Relaxed crystal structures

TiTe2 (P-3m1), relaxed in r2SCAN+D3:
{"group": "P-3m1", "cell": {"a": 3.772, "c": 6.586}, "sites": [["Ti", "1a", 0, 0, 0], ["Te", "2d", "1/3", "2/3", 0.2577]]}

ZrTiTe4 (P-3m1), relaxed in r2SCAN+D4:
{"group": "P-3m1", "cell": {"a": 3.897, "c": 13.42}, "sites": [["Ti", "1a", 0, 0, 0], ["Zr", "1b", 0, 0, 0.5], ["Te", "2d", "1/3", "2/3", 0.1227], ["Te", "2d", "1/3", "2/3", 0.6352]]}

LaSbTe4 (P4mm), relaxed in r2SCAN+D4:
{"group": "P4mm", "cell": {"a": 4.487, "c": 9.519}, "sites": [["Te", "2c", 0.5, 0, 0], ["La", "1a", 0, 0, 0.2604], ["Te", "1b", 0.5, 0.5, 0.353], ["Te", "1a", 0, 0, 0.6222], ["Sb", "1b", 0.5, 0.5, 0.6482]]}

YAsTe4 (P4mm), relaxed in r2SCAN+D4:
{"group": "P4mm", "cell": {"a": 4.332, "c": 9.281}, "sites": [["Te", "2c", 0.5, 0, 0], ["Y", "1a", 0, 0, 0.263], ["Te", "1b", 0.5, 0.5, 0.3523], ["Te", "1a", 0, 0, 0.6129], ["As", "1b", 0.5, 0.5, 0.6308]]}

ThGeTe4 (P4mm), relaxed in r2SCAN+D4:
{"group": "P4mm", "cell": {"a": 4.481, "c": 9.136}, "sites": [["Te", "2c", 0.5, 0, 0], ["Th", "1a", 0, 0, 0.2533], ["Te", "1b", 0.5, 0.5, 0.356], ["Te", "1a", 0, 0, 0.6105], ["Ge", "1b", 0.5, 0.5, 0.655]]}

AcSbTe4 (P4mm), relaxed in r2SCAN+D4:
{"group": "P4mm", "cell": {"a": 4.54, "c": 9.639}, "sites": [["Te", "2c", 0.5, 0, 0], ["Ac", "1a", 0, 0, 0.2655], ["Te", "1b", 0.5, 0.5, 0.3643], ["Te", "1a", 0, 0, 0.633], ["Sb", "1b", 0.5, 0.5, 0.6565]]}

As2Te (P-3m1), no spin, relaxed in r2SCAN+D4:
{"group": "P-3m1", "cell": {"a": 4.018, "c": 4.993}, "sites": [["As", "2d", "1/3", "2/3", 0.3606], ["Te", "1a", 0, 0, 0]]}

LaAsTe4 (P4mm), no spin, relaxed in r2SCAN+D4:
{"group": "P4mm", "cell": {"a": 4.412, "c": 9.493}, "sites": [["Te", "2c", 0.5, 0, 0], ["La", "1a", 0, 0, 0.2645], ["Te", "1b", 0.5, 0.5, 0.3603], ["Te", "1a", 0, 0, 0.6254], ["As", "1b", 0.5, 0.5, 0.6335]]}

YAsPoTe3 (P4mm), relaxed in r2SCAN+D4:
{"group": "P4mm", "cell": {"a": 4.368, "c": 9.366}, "sites": [["Te", "2c", 0.5, 0, 0], ["Y", "1a", 0, 0, 0.2549], ["Te", "1b", 0.5, 0.5, 0.3469], ["Po", "1a", 0, 0, 0.6155], ["As", "1b", 0.5, 0.5, 0.6243]]}

YSbTe4 (P4mm), relaxed in r2SCAN+D4:
{"group": "P4mm", "cell": {"a": 4.419, "c": 9.315}, "sites": [["Te", "2c", 0.5, 0, 0], ["Y", "1a", 0, 0, 0.2539], ["Te", "1b", 0.5, 0.5, 0.3447], ["Te", "1a", 0, 0, 0.6063], ["Sb", "1b", 0.5, 0.5, 0.6459]]}
